Relaxed structures from a DFT study of Mo(CO)6 adsorbed on Ge(100)-(2×1), with one Cl on each dimer atom

They can include metastable forms and reference structures, such as a clean host or a free molecule. Learned potentials proposed many of the starting structures, and made any amorphous part.

A slab (C6Cl8Ge56H16MoO6), relaxed in r2SCAN+rVV10 with the first 32 atoms held:
93
Lattice="11.3135 0 0 0 11.3135 0 0 0 32" pbc="T T F"
H 3.676 0.848 5.005
H 9.331 0.846 5
H 4.809 1.98 5.005
H 10.467 1.982 5
H 0.846 3.675 5
H 6.505 3.676 5.005
H 1.982 4.811 5
H 7.637 4.809 5.005
H 3.675 6.503 5
H 9.333 6.505 5.005
H 4.811 7.639 5
H 10.465 7.637 5.005
H 0.848 9.333 5.005
H 6.503 9.331 5
H 1.98 10.465 5.005
H 7.639 10.467 5
Ge 2.828 0 5.937
Ge 8.485 0 5.937
Ge 0 2.828 5.937
Ge 5.657 2.828 5.937
Ge 2.828 5.657 5.937
Ge 8.485 5.657 5.937
Ge 0 8.485 5.937
Ge 5.657 8.485 5.937
Ge 1.414 1.414 7.351
Ge 7.071 1.414 7.351
Ge 4.243 4.243 7.351
Ge 9.899 4.243 7.351
Ge 1.414 7.071 7.351
Ge 7.071 7.071 7.351
Ge 4.243 9.899 7.351
Ge 9.899 9.899 7.351
Ge 11.297 0.013 8.757
Ge 8.498 2.812 8.757
Ge 2.809 2.854 8.757
Ge 0.025 5.638 8.758
Ge 5.631 5.676 8.757
Ge 2.848 8.459 8.757
Ge 8.471 8.501 8.758
Ge 5.673 11.3 8.758
Ge 4.243 1.427 10.096
Ge 7.056 4.241 10.095
Ge 9.912 7.071 10.096
Ge 1.413 9.885 10.095
Ge 9.905 1.42 10.229
Ge 1.429 4.258 10.25
Ge 7.065 9.893 10.23
Ge 4.227 7.055 10.25
Ge 2.828 -0.001 11.448
Ge 8.484 5.656 11.448
Ge 5.637 2.847 11.493
Ge 0.019 8.465 11.493
Ge 8.485 0 11.662
Ge 0.01 2.839 11.677
Ge 5.646 8.474 11.678
Ge 2.828 5.657 11.753
Ge 1.48 1.357 12.982
Ge 7.018 1.467 12.976
Ge 9.842 4.309 12.982
Ge 7.127 7.005 12.983
Ge 9.952 9.846 12.976
Ge 4.176 9.956 12.983
Ge 4.303 4.183 13.097
Ge 1.354 7.131 13.097
Ge 5.171 0.487 14.233
Ge 7.998 3.314 14.234
Ge 8.972 8 14.233
Ge 0.485 10.826 14.234
Ge 3.368 2.236 14.267
Ge 6.249 5.118 14.268
Ge 10.72 6.196 14.267
Ge 2.289 9.078 14.268
O 2.825 5.653 15.716
Cl 11.243 0.017 16.247
Cl 8.502 2.758 16.246
Cl 8.468 8.553 16.247
Cl 5.725 11.296 16.246
Cl 2.814 2.448 16.34
Cl 10.933 5.643 16.339
Cl 6.032 5.667 16.341
Cl 2.839 8.861 16.341
C 2.824 5.653 16.864
O 0.559 3.39 18.903
O 5.085 3.391 18.95
C 1.366 4.197 18.903
C 4.277 4.196 18.925
Mo 2.821 5.651 18.906
C 1.367 7.108 18.923
C 4.276 7.105 18.913
O 0.562 7.916 18.947
O 5.084 7.911 18.916
C 2.813 5.645 20.967
O 2.805 5.64 22.107

A slab (C6Cl8Ge56H16MoO6), relaxed in r2SCAN+rVV10 with the first 32 atoms held:
93
Lattice="11.3135 0 0 0 11.3135 0 0 0 32" pbc="T T F"
H 3.676 0.848 5.005
H 9.331 0.846 5
H 4.809 1.98 5.005
H 10.467 1.982 5
H 0.846 3.675 5
H 6.505 3.676 5.005
H 1.982 4.811 5
H 7.637 4.809 5.005
H 3.675 6.503 5
H 9.333 6.505 5.005
H 4.811 7.639 5
H 10.465 7.637 5.005
H 0.848 9.333 5.005
H 6.503 9.331 5
H 1.98 10.465 5.005
H 7.639 10.467 5
Ge 2.828 0 5.937
Ge 8.485 0 5.937
Ge 0 2.828 5.937
Ge 5.657 2.828 5.937
Ge 2.828 5.657 5.937
Ge 8.485 5.657 5.937
Ge 0 8.485 5.937
Ge 5.657 8.485 5.937
Ge 1.414 1.414 7.351
Ge 7.071 1.414 7.351
Ge 4.243 4.243 7.351
Ge 9.899 4.243 7.351
Ge 1.414 7.071 7.351
Ge 7.071 7.071 7.351
Ge 4.243 9.899 7.351
Ge 9.899 9.899 7.351
Ge 11.292 0.025 8.756
Ge 2.802 2.85 8.755
Ge 8.503 2.815 8.76
Ge 0.013 5.639 8.76
Ge 5.643 5.675 8.76
Ge 2.854 8.464 8.756
Ge 8.467 8.498 8.76
Ge 5.678 11.287 8.755
Ge 4.236 1.408 10.075
Ge 7.077 4.249 10.107
Ge 9.893 7.065 10.108
Ge 1.418 9.903 10.078
Ge 9.898 1.423 10.244
Ge 1.404 4.243 10.244
Ge 4.251 7.07 10.245
Ge 7.072 9.889 10.244
Ge 5.646 2.817 11.443
Ge 0.009 8.494 11.45
Ge 2.828 -0.001 11.457
Ge 8.485 5.657 11.511
Ge 11.302 2.839 11.714
Ge 2.827 5.657 11.685
Ge 5.667 8.474 11.714
Ge 8.485 11.312 11.685
Ge 1.477 1.351 12.999
Ge 6.992 1.468 12.979
Ge 4.296 4.164 12.98
Ge 1.359 7.146 12.986
Ge 9.974 9.843 12.987
Ge 4.179 9.962 12.998
Ge 9.833 4.309 13.069
Ge 7.137 7.004 13.07
Ge 5.128 0.519 14.252
Ge 3.348 2.3 14.252
Ge 7.938 3.305 14.276
Ge 6.135 5.108 14.277
Ge 10.832 6.202 14.284
Ge 9.031 8.003 14.285
Ge 2.309 9.013 14.253
Ge 0.528 10.794 14.254
Cl 8.464 2.49 16.209
Cl 5.321 5.633 16.212
O 8.478 5.649 16.206
Cl 0.311 5.69 16.23
Cl 8.521 8.794 16.231
Cl 0.052 0.002 16.285
Cl 5.611 0.002 16.282
Cl 2.83 2.782 16.282
Cl 2.831 8.536 16.284
C 8.443 5.608 17.356
O 6.124 3.264 19.112
O 10.636 3.269 19.233
C 6.924 4.069 19.217
C 9.831 4.074 19.303
C 6.911 6.975 19.322
O 6.1 7.774 19.263
Mo 8.373 5.526 19.362
C 9.824 6.986 19.439
O 10.627 7.795 19.454
C 8.297 5.435 21.433
O 8.254 5.382 22.57

A slab (C6Cl8Ge56H16MoO6), relaxed in r2SCAN+rVV10 with the first 32 atoms held:
93
Lattice="11.3135 0 0 0 11.3135 0 0 0 32" pbc="T T F"
H 3.676 0.848 5.005
H 9.331 0.846 5
H 4.809 1.98 5.005
H 10.467 1.982 5
H 0.846 3.675 5
H 6.505 3.676 5.005
H 1.982 4.811 5
H 7.637 4.809 5.005
H 3.675 6.503 5
H 9.333 6.505 5.005
H 4.811 7.639 5
H 10.465 7.637 5.005
H 0.848 9.333 5.005
H 6.503 9.331 5
H 1.98 10.465 5.005
H 7.639 10.467 5
Ge 2.828 0 5.937
Ge 8.485 0 5.937
Ge 0 2.828 5.937
Ge 5.657 2.828 5.937
Ge 2.828 5.657 5.937
Ge 8.485 5.657 5.937
Ge 0 8.485 5.937
Ge 5.657 8.485 5.937
Ge 1.414 1.414 7.351
Ge 7.071 1.414 7.351
Ge 4.243 4.243 7.351
Ge 9.899 4.243 7.351
Ge 1.414 7.071 7.351
Ge 7.071 7.071 7.351
Ge 4.243 9.899 7.351
Ge 9.899 9.899 7.351
Ge 11.292 0.026 8.755
Ge 2.803 2.85 8.755
Ge 8.503 2.815 8.759
Ge 0.013 5.639 8.759
Ge 5.643 5.675 8.76
Ge 2.854 8.464 8.755
Ge 8.467 8.498 8.76
Ge 5.678 11.287 8.755
Ge 4.237 1.409 10.075
Ge 7.077 4.249 10.107
Ge 9.893 7.065 10.107
Ge 1.42 9.905 10.076
Ge 9.898 1.424 10.244
Ge 1.405 4.243 10.244
Ge 4.252 7.07 10.244
Ge 7.072 9.89 10.244
Ge 5.646 2.818 11.445
Ge 0.01 8.495 11.446
Ge 2.828 0 11.456
Ge 8.485 5.657 11.51
Ge 8.485 0 11.683
Ge 11.302 2.84 11.713
Ge 2.828 5.657 11.683
Ge 5.668 8.474 11.714
Ge 1.477 1.351 12.998
Ge 6.994 1.468 12.982
Ge 4.296 4.166 12.981
Ge 1.36 7.148 12.982
Ge 9.976 9.845 12.982
Ge 4.18 9.962 12.998
Ge 9.833 4.309 13.068
Ge 7.137 7.004 13.068
Ge 5.128 0.52 14.252
Ge 3.347 2.3 14.252
Ge 7.938 3.307 14.277
Ge 6.136 5.109 14.278
Ge 10.834 6.205 14.278
Ge 9.032 8.006 14.278
Ge 2.309 9.014 14.252
Ge 0.528 10.794 14.252
Cl 8.457 2.505 16.218
Cl 5.333 5.626 16.219
Cl 0.323 5.689 16.22
O 8.485 5.657 16.179
Cl 8.514 8.809 16.218
Cl 0.049 -0.001 16.283
Cl 5.608 0.001 16.283
Cl 2.826 2.78 16.282
Cl 2.831 8.534 16.282
C 8.479 5.658 17.33
O 6.226 3.381 19.236
O 10.748 3.419 19.225
O 6.19 7.901 19.197
C 7.024 4.193 19.291
C 9.936 4.217 19.292
Mo 8.469 5.661 19.337
C 7.002 7.103 19.273
C 9.913 7.129 19.303
O 10.711 7.942 19.253
C 8.457 5.664 21.413
O 8.45 5.666 22.552
